Relaxed structures: Im-3m Na(100) on Fd-3m Ge(100)

1 cell of Na(100) on 1 of Ge(100), with [010] along [011]; the film is strained by −4.4% and −4.4% in the plane and +7.4% along its normal. The learned potential PET-MAD placed the film on the substrate, for up to three pairs of terminations. DFT then relaxed up to 6 Å on each side of the interface, with the rest of the substrate held and the rest of the film rigid, and the same atoms of each slab alone.

The interface (Ge16H2Na6), relaxed in r2SCAN+rVV10:
24
Lattice="4.0008 0 0 0 4.0008 0 0 0 48" pbc="T T F"
H 1.194 2.016 6.829
H 2.812 2.007 6.834
Ge 0.005 2.009 7.773
Ge 0.003 0.008 9.15
Ge 2.004 0.005 10.559
Ge 2.001 2.005 11.98
Ge 0 2 13.397
Ge 0 0 14.812
Ge 2 0 16.226
Ge 2 2 17.641
Ge 0 2 19.055
Ge 0 0 20.47
Ge 2 0 21.884
Ge 2 2 23.299
Ge 0 1.998 24.714
Ge 4 3.998 26.13
Ge 2 3.997 27.575
Ge 1.999 1.996 29.07
Na 4 3.995 30.15
Na 2 1.993 32.272
Na 0 3.992 34.569
Na 2.001 1.992 36.88
Na 3.993 3.98 39.115
Na 1.994 1.983 41.383

The strained slab of Im-3m Na(100) alone (Na6), relaxed in r2SCAN+rVV10:
6
Lattice="4.0008 0 0 0 4.0008 0 0 0 25.6" pbc="T T F"
Na 0 3.987 7.179
Na 2 1.988 9.406
Na 3.999 3.991 11.671
Na 2 1.993 13.934
Na 3.992 3.982 16.168
Na 1.993 1.984 18.436
